Relaxed point defects in CaRu4As12 (Im-3)

Each is one defect in a periodic cell, named by the atoms that it adds and removes. Nearby atoms may have rearranged, and its site needn't be the most stable one. Unless it was free, the lattice is the bulk crystal's, which may come from another functional.

One Ca vacancy (As48Ca3Ru16), relaxed in r2SCAN:
67
Lattice="-8.5316 -8.5316 0 -8.5316 0 8.5316 17.0632 17.0632 -17.0632" pbc="T T T"
Ru 10.683 10.683 -14.912
Ru 14.912 14.912 -14.912
As 8.532 9.788 -14.117
As 5.537 7.26 -12.791
As 5.537 9.803 -12.791
Ca 12.797 12.797 -12.797
As 8.532 9.797 -11.561
As 7.26 12.791 -11.526
As 9.803 12.791 -11.526
Ru 6.404 6.404 -10.659
Ru 6.404 10.659 -10.659
Ru 10.659 10.659 -10.659
Ru 10.683 14.912 -10.683
As 4.272 5.537 -9.803
As 2.946 8.532 -9.788
As 5.502 8.532 -9.797
As 4.272 11.526 -9.803
As 1.266 3.03 -8.532
As 1.257 5.586 -8.532
Ca 8.532 8.532 -8.532
As 7.266 11.561 -8.532
As 7.275 14.117 -8.532
As 4.272 5.537 -7.26
As 2.946 8.532 -7.275
As 5.502 8.532 -7.266
As 4.272 11.526 -7.26
Ru 2.128 2.128 -6.404
Ru 2.151 6.38 -6.38
Ru 6.404 6.404 -6.404
Ru 6.404 10.659 -6.404
As 0 7.275 -5.586
As 0 1.266 -5.502
As -1.272 4.26 -5.537
As 1.272 4.26 -5.537
As -2.995 -1.272 -4.272
As -2.995 1.272 -4.272
Ca 4.266 4.266 -4.266
As 2.995 7.26 -4.26
As 2.995 9.803 -4.26
As -1.272 4.272 -2.995
As 1.272 4.272 -2.995
As 0 7.266 -3.03
As 0 1.257 -2.946
Ru -2.151 -2.151 -2.151
Ru -2.151 2.151 -2.151
Ru 2.151 2.151 -2.151
Ru 2.128 6.404 -2.128
As -4.272 -2.995 -1.272
As -5.502 0 -1.266
As -2.946 0 -1.257
As -4.272 2.995 -1.272
As -7.275 -5.586 0
As -7.266 -3.03 0
As -1.257 2.946 0
As -1.266 5.502 0
As -4.272 -2.995 1.272
As -5.502 0 1.266
As -2.946 0 1.257
As -4.272 2.995 1.272
Ru -6.404 -2.128 2.128
Ru -2.151 2.151 2.151
As -9.803 -4.26 2.995
As -7.26 -4.26 2.995
As -8.532 -1.266 3.03
As -5.537 -1.272 4.26
As -5.537 1.272 4.26
As -8.532 -1.257 5.586
